Relaxed structures: R-3 CaSnF6(01-12) on 6H SiC(0001)A

2 cells of CaSnF6(01-12) on 8 of SiC(0001)A, with [01-1-1] along [11-20]; the film is strained by +4.4% and +2.9% in the plane and +0.3% along its normal. The learned potential PET-MAD placed the film on the substrate, for up to three pairs of terminations. DFT then relaxed up to 6 Å on each side of the interface, with the rest of the substrate held and the rest of the film rigid, and the same atoms of each slab alone.

The interface (72 C, 10 Ca, 60 F, 72 Si and 10 Sn atoms), relaxed in r2SCAN+rVV10:
224
Lattice="6.1485 0 0 0 10.6495 0 0 0 56" pbc="T T F"
Si 3.073 5.322 6.768
Si 6.148 10.647 6.768
C 6.147 1.665 7.69
C 1.631 4.492 7.694
C 4.514 4.489 7.693
C 3.072 6.99 7.69
C 1.44 9.814 7.693
C 4.705 9.816 7.694
C 3.07 1.772 7.83
C 6.145 7.097 7.83
Si 6.147 3.549 8.039
Si 3.073 8.873 8.039
Si 1.619 0.934 8.387
Si 4.524 0.938 8.386
Si 3.071 3.45 8.388
Si 1.449 6.262 8.386
Si 4.694 6.259 8.387
Si 6.146 8.775 8.388
C 0 3.549 10.092
C 3.074 8.874 10.092
C 1.526 0.88 10.265
C 4.622 0.88 10.264
C 3.074 3.559 10.267
C 1.548 6.205 10.264
C 4.601 6.205 10.265
C 0 8.884 10.267
Si 1.525 2.667 10.833
Si 4.624 2.668 10.833
Si 0 5.311 10.833
Si 1.549 7.992 10.833
Si 4.599 7.992 10.833
Si 3.074 10.635 10.833
Si 3.074 5.323 10.868
Si 0 10.648 10.868
C 0 0 12.735
C 3.074 0 12.735
C 1.537 2.662 12.735
C 4.611 2.662 12.735
C 0 5.325 12.735
C 3.074 5.325 12.735
C 1.537 7.987 12.735
C 4.611 7.987 12.735
Si 1.537 0.887 13.36
Si 4.611 0.887 13.36
Si 0 3.55 13.36
Si 3.074 3.55 13.36
Si 1.537 6.212 13.36
Si 4.611 6.212 13.36
Si 0 8.875 13.36
Si 3.074 8.875 13.36
C 1.537 0.887 15.245
C 4.611 0.887 15.245
C 0 3.55 15.245
C 3.074 3.55 15.245
C 1.537 6.212 15.245
C 4.611 6.212 15.245
C 0 8.875 15.245
C 3.074 8.875 15.245
Si 0 1.775 15.871
Si 3.074 1.775 15.871
Si 1.537 4.437 15.871
Si 4.611 4.437 15.871
Si 0 7.1 15.871
Si 3.074 7.1 15.871
Si 1.537 9.762 15.871
Si 4.611 9.762 15.871
C 0 1.775 17.756
C 3.074 1.775 17.756
C 1.537 4.437 17.756
C 4.611 4.437 17.756
C 0 7.1 17.756
C 3.074 7.1 17.756
C 1.537 9.762 17.756
C 4.611 9.762 17.756
Si 0 0 18.387
Si 3.074 0 18.387
Si 1.537 2.662 18.387
Si 4.611 2.662 18.387
Si 0 5.325 18.387
Si 3.074 5.325 18.387
Si 1.537 7.987 18.387
Si 4.611 7.987 18.387
C 0 0 20.278
C 3.074 0 20.278
C 1.537 2.662 20.278
C 4.611 2.662 20.278
C 0 5.325 20.278
C 3.074 5.325 20.278
C 1.537 7.987 20.278
C 4.611 7.987 20.278
Si 0 1.775 20.902
Si 3.074 1.775 20.902
Si 1.537 4.437 20.902
Si 4.611 4.437 20.902
Si 0 7.1 20.902
Si 3.074 7.1 20.902
Si 1.537 9.762 20.902
Si 4.611 9.762 20.902
C 0 1.775 22.788
C 3.074 1.775 22.788
C 1.537 4.437 22.788
C 4.611 4.437 22.788
C 0 7.1 22.788
C 3.074 7.1 22.788
C 1.537 9.762 22.788
C 4.611 9.762 22.788
Si 1.537 0.885 23.411
Si 4.612 0.886 23.405
Si -0.001 3.551 23.407
Si 3.075 3.551 23.407
Si 1.532 6.211 23.419
Si 4.611 6.211 23.415
Si 3.072 8.874 23.418
Si 6.147 8.874 23.415
C 1.537 0.881 25.309
C 4.616 0.884 25.276
C 3.075 3.549 25.296
C 6.145 3.549 25.293
C 1.515 6.203 25.306
C 4.601 6.204 25.303
C 3.065 8.869 25.319
C 6.14 8.872 25.307
Si 4.625 2.635 25.936
Si 1.529 2.665 25.852
Si 4.61 7.972 25.887
Si 3.111 0.018 25.96
Si 6.118 0.003 25.969
Si 3.047 5.34 25.957
Si 6.137 5.317 25.986
Si 1.509 7.954 25.975
C 1.55 2.644 27.804
C 4.644 2.696 27.791
C 3.086 5.305 27.818
C 1.482 8.016 27.84
C 4.587 7.982 27.822
C 0.012 10.627 27.827
C 3.071 10.643 27.835
C 6.008 5.233 27.851
Si 1.536 0.821 28.041
Si 3.116 3.554 28.049
Si 3.007 8.891 28.04
Si 6.134 8.899 28.292
Si 6.147 3.497 28.378
Si 4.551 6.204 28.38
F 0.06 3.25 29.995
F 4.453 6.339 30.039
F 6.062 8.809 30.031
F 2.208 4.736 31.441
F 1.66 10.517 31.425
F 4.976 0.086 31.668
Sn 0.173 9.366 32.002
Ca 3.315 6.435 32.051
F 1.5 7.886 32.093
Sn 0.127 4.316 32.191
Ca 3.127 1.471 32.366
F 4.871 8.092 32.373
F 1.2 2.542 32.486
F 4.669 2.893 32.67
F 0.481 9.742 33.896
F 3.72 5.484 34.042
F 3.58 0.058 34.086
F 0.781 4.627 34.146
F 2.716 2.252 35.318
F 5.508 1.686 35.377
F 5.476 7.092 35.382
F 2.695 7.596 35.381
Sn 3.861 0.745 35.92
Ca 0.784 3.41 35.92
Sn 3.861 6.07 35.92
Ca 0.784 8.735 35.92
F 4.971 4.512 36.448
F 4.971 9.837 36.448
F 2.192 5.144 36.475
F 2.192 10.468 36.475
F 4.166 1.503 37.722
F 4.166 6.827 37.722
F 1.184 2.65 37.99
F 1.184 7.975 37.99
F 3.155 4.335 39.238
F 3.155 9.66 39.238
F 0.375 4.967 39.266
F 0.375 10.292 39.266
Ca 4.557 0.748 39.793
Sn 1.486 3.408 39.793
Ca 4.557 6.072 39.793
Sn 1.486 8.732 39.793
F 2.595 1.85 40.321
F 5.965 2.481 40.349
F 2.595 7.175 40.321
F 5.965 7.806 40.349
F 1.791 4.165 41.596
F 1.791 9.49 41.596
F 4.957 5.312 41.864
F 4.957 10.637 41.864
F 0.78 1.673 43.111
F 4.149 2.304 43.139
F 0.78 6.998 43.111
F 4.149 7.629 43.139
Sn 5.258 0.745 43.667
Ca 2.182 3.41 43.667
Sn 5.258 6.07 43.667
Ca 2.182 8.735 43.667
F 0.249 4.535 44.181
F 3.601 5.126 44.21
F 0.249 9.86 44.181
F 3.601 10.451 44.21
F 5.485 1.489 45.481
F 5.485 6.813 45.481
F 2.46 2.677 45.791
F 2.46 8.002 45.791
F 4.264 4.341 47.079
F 1.35 4.777 47.106
F 4.264 9.665 47.079
F 1.35 10.102 47.106
Ca 5.681 0.685 47.514
Ca 5.681 6.01 47.514
Sn 2.627 3.338 47.657
Sn 2.627 8.663 47.657
F 3.845 1.821 48.08
F 1.024 2.242 48.127
F 3.845 7.146 48.08
F 1.024 7.567 48.127
F 2.78 4.136 49.392
F 2.78 9.461 49.392

The strained slab of R-3 CaSnF6(01-12) alone (10 Ca, 60 F and 10 Sn atoms), relaxed in r2SCAN+rVV10:
80
Lattice="6.1485 0 0 0 10.6495 0 0 0 33.6" pbc="T T F"
F 0.071 2.417 7.195
F 0.071 7.742 7.195
F 1.816 4.258 8.493
F 5.15 4.688 8.544
F 1.816 9.583 8.492
F 5.15 10.012 8.544
Sn 0.21 3.163 8.946
Sn 0.21 8.488 8.946
Ca 3.301 0.491 9.078
Ca 3.301 5.816 9.078
F 1.477 1.717 9.485
F 4.724 2.158 9.504
F 1.477 7.042 9.485
F 4.724 7.482 9.504
F 0.375 3.809 10.813
F 0.375 9.134 10.813
F 3.496 5.006 11.114
F 3.496 10.331 11.114
F 5.371 1.36 12.392
F 2.582 1.949 12.424
F 5.371 6.685 12.392
F 2.582 7.274 12.424
Sn 3.718 0.413 12.928
Ca 0.641 3.078 12.928
Sn 3.718 5.738 12.928
Ca 0.641 8.403 12.928
F 4.828 4.18 13.456
F 2.049 4.811 13.484
F 4.828 9.505 13.456
F 2.049 10.136 13.484
F 4.023 1.171 14.731
F 4.023 6.495 14.731
F 1.041 2.318 14.999
F 1.041 7.642 14.999
F 3.012 4.003 16.246
F 3.012 9.328 16.246
F 0.233 4.635 16.275
F 0.233 9.959 16.275
Ca 4.415 0.415 16.802
Sn 1.343 3.075 16.802
Ca 4.415 5.74 16.802
Sn 1.343 8.4 16.802
F 2.453 1.518 17.33
F 2.453 6.842 17.33
F 5.822 2.149 17.358
F 5.822 7.474 17.358
F 1.648 3.833 18.605
F 1.648 9.158 18.605
F 4.814 4.98 18.872
F 4.814 10.305 18.872
F 0.637 1.341 20.12
F 4.006 1.972 20.148
F 0.637 6.666 20.12
F 4.006 7.297 20.148
Sn 5.116 0.413 20.676
Ca 2.039 3.078 20.676
Sn 5.116 5.738 20.676
Ca 2.039 8.403 20.676
F 0.106 4.203 21.19
F 3.458 4.794 21.219
F 0.106 9.528 21.19
F 3.458 10.119 21.219
F 5.343 1.156 22.49
F 5.343 6.481 22.49
F 2.317 2.345 22.8
F 2.317 7.67 22.8
F 4.121 4.008 24.088
F 1.208 4.444 24.114
F 4.121 9.333 24.088
F 1.208 9.769 24.114
Ca 5.538 0.353 24.523
Ca 5.538 5.678 24.523
Sn 2.485 3.006 24.666
Sn 2.485 8.331 24.666
F 3.702 1.488 25.089
F 0.881 1.91 25.136
F 3.702 6.813 25.089
F 0.881 7.234 25.136
F 2.637 3.804 26.401
F 2.637 9.128 26.401

The interface (72 C, 10 Ca, 60 F, 72 Si and 10 Sn atoms), relaxed in r2SCAN+rVV10:
224
Lattice="6.1485 0 0 0 10.6495 0 0 0 56" pbc="T T F"
Si 3.073 3.55 6.777
Si 6.147 8.874 6.777
C 1.63 2.719 7.698
C 4.513 2.717 7.696
C 3.071 5.217 7.694
C 1.438 8.042 7.696
C 4.704 8.043 7.698
C 6.145 10.542 7.694
C 3.07 0 7.834
C 6.144 5.325 7.834
Si 6.145 1.776 8.044
Si 3.071 7.101 8.044
Si 3.071 1.676 8.393
Si 1.448 4.488 8.393
Si 4.694 4.487 8.394
Si 6.146 7.001 8.393
Si 1.619 9.812 8.394
Si 4.522 9.813 8.393
C -0.001 1.775 10.098
C 3.074 7.099 10.098
C 3.073 1.785 10.272
C 1.544 4.433 10.27
C 4.599 4.431 10.271
C 6.147 7.11 10.272
C 1.525 9.756 10.271
C 4.619 9.757 10.27
Si 1.524 0.893 10.834
Si 4.623 0.894 10.835
Si 6.147 3.536 10.834
Si 1.549 6.219 10.835
Si 4.599 6.218 10.834
Si 3.073 8.861 10.834
Si 3.072 3.55 10.866
Si 6.146 8.874 10.866
C 1.537 0.887 12.73
C 4.611 0.887 12.73
C 0 3.55 12.73
C 3.074 3.55 12.73
C 1.537 6.212 12.73
C 4.611 6.212 12.73
C 0 8.875 12.73
C 3.074 8.875 12.73
Si 0 0 13.361
Si 3.074 0 13.361
Si 1.537 2.662 13.361
Si 4.611 2.662 13.361
Si 0 5.325 13.361
Si 3.074 5.325 13.361
Si 1.537 7.987 13.361
Si 4.611 7.987 13.361
C 0 0 15.252
C 3.074 0 15.252
C 1.537 2.662 15.252
C 4.611 2.662 15.252
C 0 5.325 15.252
C 3.074 5.325 15.252
C 1.537 7.987 15.252
C 4.611 7.987 15.252
Si 1.537 0.887 15.876
Si 4.611 0.887 15.876
Si 0 3.55 15.876
Si 3.074 3.55 15.876
Si 1.537 6.212 15.876
Si 4.611 6.212 15.876
Si 0 8.875 15.876
Si 3.074 8.875 15.876
C 1.537 0.887 17.762
C 4.611 0.887 17.762
C 0 3.55 17.762
C 3.074 3.55 17.762
C 1.537 6.212 17.762
C 4.611 6.212 17.762
C 0 8.875 17.762
C 3.074 8.875 17.762
Si 0 1.775 18.388
Si 3.074 1.775 18.388
Si 1.537 4.437 18.388
Si 4.611 4.437 18.388
Si 0 7.1 18.388
Si 3.074 7.1 18.388
Si 1.537 9.762 18.388
Si 4.611 9.762 18.388
C 0 1.775 20.273
C 3.074 1.775 20.273
C 1.537 4.437 20.273
C 4.611 4.437 20.273
C 0 7.1 20.273
C 3.074 7.1 20.273
C 1.537 9.762 20.273
C 4.611 9.762 20.273
Si 0 0 20.904
Si 3.074 0 20.904
Si 1.537 2.662 20.904
Si 4.611 2.662 20.904
Si 0 5.325 20.904
Si 3.074 5.325 20.904
Si 1.537 7.987 20.904
Si 4.611 7.987 20.904
C 0 0 22.795
C 3.074 0 22.795
C 1.537 2.662 22.795
C 4.611 2.662 22.795
C 0 5.325 22.795
C 3.074 5.325 22.795
C 1.537 7.987 22.795
C 4.611 7.987 22.795
Si 3.072 1.774 23.42
Si 6.147 1.773 23.415
Si 1.539 4.44 23.419
Si 4.612 4.434 23.406
Si 0.001 7.1 23.426
Si 3.071 7.102 23.42
Si 1.533 9.762 23.426
Si 4.607 9.761 23.418
C 3.06 1.773 25.285
C 6.136 1.769 25.307
C 1.546 4.441 25.323
C 4.616 4.434 25.293
C 3.064 7.104 25.318
C 6.143 7.097 25.295
C 1.511 9.758 25.325
C 4.587 9.762 25.307
Si 0.002 3.544 25.869
Si 4.593 6.201 25.938
Si 3.053 8.881 25.918
Si 1.513 0.881 25.962
Si 4.599 0.879 25.954
Si 3.093 3.555 25.951
Si 1.546 6.213 25.983
Si 6.107 8.883 25.971
C 1.573 0.92 27.829
C 4.541 0.899 27.807
C 3.153 3.515 27.834
C 0.029 3.55 27.829
C 4.6 6.199 27.787
C 6.023 8.819 27.848
C 1.493 6.248 27.897
C 3.018 8.879 27.853
Si 1.614 2.662 28.11
Si 6.119 5.37 28.116
Si 1.428 8.008 28.149
Si 4.641 2.622 28.305
Si 3.053 0.023 28.368
Si 4.538 7.914 28.367
F 3.008 0.07 30.035
F 4.712 2.619 30.038
F 4.463 7.761 29.999
F 0.24 4.39 31.413
F 0.814 9.226 31.408
F 3.556 4.597 31.639
Ca 1.888 0.296 32.036
Sn 4.907 3.238 32.005
F 0.094 1.768 32.124
Sn 4.867 8.842 32.17
F 3.454 1.958 32.344
Ca 1.731 6.037 32.287
F 5.915 7.048 32.4
F 3.247 7.461 32.724
F 5.172 3.653 33.894
F 2.123 4.729 34.106
F 5.569 9.16 34.109
F 2.28 10.122 34.075
F 4.029 1.079 35.417
F 1.242 1.597 35.421
F 4.064 6.322 35.419
F 1.264 6.916 35.4
Sn 2.405 0.07 35.951
Ca 5.476 2.735 35.951
Sn 2.405 5.395 35.951
Ca 5.476 8.059 35.951
F 3.514 3.837 36.479
F 0.736 4.468 36.507
F 3.514 9.162 36.479
F 0.736 9.793 36.507
F 2.71 0.827 37.753
F 2.71 6.152 37.753
F 5.876 1.974 38.021
F 5.876 7.299 38.021
F 1.699 3.66 39.269
F 5.068 4.291 39.297
F 1.699 8.985 39.269
F 5.068 9.616 39.297
Ca 3.101 0.072 39.825
Sn 0.029 2.732 39.825
Ca 3.101 5.397 39.825
Sn 0.029 8.057 39.825
F 1.139 1.174 40.353
F 4.508 1.806 40.38
F 1.139 6.499 40.353
F 4.508 7.13 40.38
F 0.334 3.49 41.627
F 0.334 8.814 41.627
F 3.501 4.637 41.895
F 3.501 9.961 41.895
F 5.472 0.998 43.143
F 5.472 6.322 43.143
F 2.692 1.629 43.171
F 2.692 6.954 43.171
Sn 3.802 0.07 43.698
Ca 0.725 2.735 43.698
Sn 3.802 5.395 43.698
Ca 0.725 8.059 43.698
F 4.941 3.86 44.212
F 2.144 4.451 44.242
F 4.941 9.184 44.212
F 2.144 9.776 44.242
F 4.029 0.813 45.512
F 4.029 6.138 45.512
F 1.003 2.002 45.823
F 1.003 7.326 45.823
F 2.808 3.665 47.111
F 6.043 4.101 47.137
F 2.808 8.99 47.111
F 6.043 9.426 47.137
Ca 4.224 0.01 47.546
Ca 4.224 5.334 47.546
Sn 1.171 2.663 47.689
Sn 1.171 7.988 47.689
F 2.389 1.145 48.111
F 2.389 6.47 48.111
F 5.716 1.566 48.159
F 5.716 6.891 48.159
F 1.324 3.46 49.423
F 1.324 8.785 49.423

The interface (72 C, 10 Ca, 60 F, 72 Si and 10 Sn atoms), relaxed in r2SCAN+rVV10:
224
Lattice="6.1485 0 0 0 10.6495 0 0 0 56" pbc="T T F"
Si 1.537 4.437 6.772
Si 4.611 9.761 6.772
C 4.613 0.781 7.697
C 0.095 3.606 7.699
C 2.977 3.601 7.694
C 1.539 6.106 7.697
C 3.169 8.931 7.699
C 6.051 8.926 7.694
C 1.538 0.886 7.821
C 4.612 6.211 7.821
Si 4.611 2.664 8.047
Si 1.537 7.988 8.047
Si 0.088 0.048 8.39
Si 2.987 0.052 8.391
Si 1.537 2.557 8.394
Si 3.163 5.373 8.39
Si 6.061 5.377 8.391
Si 4.611 7.882 8.394
C 4.617 2.662 10.098
C 1.542 7.987 10.098
C 3.083 -0.001 10.268
C 1.539 2.667 10.273
C 0.009 5.324 10.268
C 3.073 5.32 10.27
C 4.613 7.992 10.273
C 6.148 10.645 10.27
Si 4.615 0.898 10.825
Si 3.088 3.541 10.826
Si 6.14 3.546 10.824
Si 1.541 6.223 10.825
Si 0.014 8.866 10.826
Si 3.066 8.871 10.824
Si 1.541 0.885 10.855
Si 4.615 6.21 10.855
C 1.537 0.887 12.725
C 4.611 0.887 12.725
C 0 3.55 12.725
C 3.074 3.55 12.725
C 1.537 6.212 12.725
C 4.611 6.212 12.725
C 0 8.875 12.725
C 3.074 8.875 12.725
Si 0 1.775 13.351
Si 3.074 1.775 13.351
Si 1.537 4.437 13.351
Si 4.611 4.437 13.351
Si 0 7.1 13.351
Si 3.074 7.1 13.351
Si 1.537 9.762 13.351
Si 4.611 9.762 13.351
C 0 1.775 15.235
C 3.074 1.775 15.235
C 1.537 4.437 15.235
C 4.611 4.437 15.235
C 0 7.1 15.235
C 3.074 7.1 15.235
C 1.537 9.762 15.235
C 4.611 9.762 15.235
Si 0 0 15.867
Si 3.074 0 15.867
Si 1.537 2.662 15.867
Si 4.611 2.662 15.867
Si 0 5.325 15.867
Si 3.074 5.325 15.867
Si 1.537 7.987 15.867
Si 4.611 7.987 15.867
C 0 0 17.757
C 3.074 0 17.757
C 1.537 2.662 17.757
C 4.611 2.662 17.757
C 0 5.325 17.757
C 3.074 5.325 17.757
C 1.537 7.987 17.757
C 4.611 7.987 17.757
Si 0 1.775 18.382
Si 3.074 1.775 18.382
Si 1.537 4.437 18.382
Si 4.611 4.437 18.382
Si 0 7.1 18.382
Si 3.074 7.1 18.382
Si 1.537 9.762 18.382
Si 4.611 9.762 18.382
C 0 1.775 20.267
C 3.074 1.775 20.267
C 1.537 4.437 20.267
C 4.611 4.437 20.267
C 0 7.1 20.267
C 3.074 7.1 20.267
C 1.537 9.762 20.267
C 4.611 9.762 20.267
Si 1.537 0.887 20.893
Si 4.611 0.887 20.893
Si 0 3.55 20.893
Si 3.074 3.55 20.893
Si 1.537 6.212 20.893
Si 4.611 6.212 20.893
Si 0 8.875 20.893
Si 3.074 8.875 20.893
C 1.537 0.887 22.778
C 4.611 0.887 22.778
C 0 3.55 22.778
C 3.074 3.55 22.778
C 1.537 6.212 22.778
C 4.611 6.212 22.778
C 0 8.875 22.778
C 3.074 8.875 22.778
Si 6.145 -0.001 23.407
Si 1.536 2.665 23.408
Si 4.612 2.662 23.418
Si 0.002 5.321 23.401
Si 3.071 5.322 23.4
Si 1.536 7.988 23.409
Si 4.608 7.992 23.407
Si 3.077 10.646 23.412
C 6.142 0 25.307
C 1.534 2.66 25.31
C 4.607 2.659 25.292
C 3.067 5.32 25.298
C 6.144 5.321 25.297
C 1.524 7.984 25.279
C 4.596 7.993 25.308
C 3.071 10.635 25.317
Si 1.536 0.879 25.89
Si 1.533 6.202 25.933
Si 4.602 6.214 25.857
Si 6.13 8.881 25.944
Si 4.604 0.869 25.963
Si 0.011 3.556 25.958
Si 3.059 3.554 25.959
Si 3.058 8.864 25.979
C 1.53 0.889 27.816
C 4.585 0.917 27.839
C 3.095 3.531 27.825
C 4.606 6.201 27.801
C 1.54 6.252 27.799
C 2.945 8.792 27.849
C 0.014 8.862 27.816
C 6.147 3.555 27.866
Si 6.103 1.795 28.105
Si 4.605 4.387 28.105
Si 0.017 7.113 28.1
Si 3.084 1.798 28.29
Si 3.053 7.057 28.374
Si 1.491 9.759 28.375
F 3.009 1.716 30.031
F 3.116 6.809 29.993
F 1.385 9.901 30.034
F 4.743 3.451 31.411
F 5.296 8.315 31.427
F 1.913 3.665 31.648
Sn 3.258 2.298 31.995
Ca 0.25 10.017 32.041
F 4.591 0.823 32.094
Sn 3.216 7.898 32.176
Ca 0.07 5.056 32.337
F 1.807 1.026 32.371
F 4.291 6.124 32.472
F 1.609 6.477 32.664
F 3.566 2.686 33.886
F 0.667 9.077 34.032
F 0.524 3.661 34.073
F 3.878 8.217 34.129
F 5.81 5.852 35.317
F 2.423 0.039 35.372
F 5.789 0.544 35.369
F 2.456 5.281 35.369
Ca 3.879 1.683 35.908
Sn 0.807 4.343 35.908
Ca 3.879 7.008 35.908
Sn 0.807 9.668 35.908
F 1.917 2.786 36.436
F 1.917 8.11 36.436
F 5.286 3.417 36.464
F 5.286 8.742 36.464
F 1.112 5.101 37.711
F 1.112 10.425 37.711
F 4.278 0.923 37.979
F 4.278 6.248 37.979
F 0.101 2.609 39.226
F 0.101 7.934 39.226
F 3.47 3.24 39.254
F 3.47 8.565 39.254
Sn 4.58 1.681 39.782
Ca 1.503 4.346 39.782
Sn 4.58 7.006 39.782
Ca 1.503 9.671 39.782
F 5.69 0.123 40.31
F 2.911 0.754 40.337
F 5.69 5.448 40.31
F 2.911 6.079 40.337
F 4.885 2.438 41.584
F 4.885 7.763 41.584
F 1.903 3.585 41.852
F 1.903 8.91 41.852
F 1.094 0.578 43.128
F 3.874 5.271 43.1
F 1.094 5.902 43.128
F 3.874 10.596 43.1
Ca 5.276 1.683 43.656
Sn 2.204 4.343 43.655
Ca 5.276 7.008 43.656
Sn 2.204 9.668 43.655
F 3.343 2.808 44.17
F 0.546 3.4 44.199
F 3.343 8.133 44.17
F 0.546 8.724 44.199
F 2.431 5.087 45.469
F 2.431 10.411 45.469
F 5.554 0.95 45.78
F 5.554 6.275 45.78
F 1.21 2.614 47.068
F 4.445 3.05 47.094
F 1.21 7.939 47.068
F 4.445 8.375 47.094
Ca 2.626 4.283 47.503
Ca 2.626 9.608 47.503
Sn 5.721 1.612 47.646
Sn 5.721 6.936 47.646
F 0.791 0.094 48.068
F 4.119 0.515 48.116
F 0.791 5.419 48.068
F 4.119 5.84 48.116
F 5.874 2.409 49.38
F 5.874 7.734 49.38
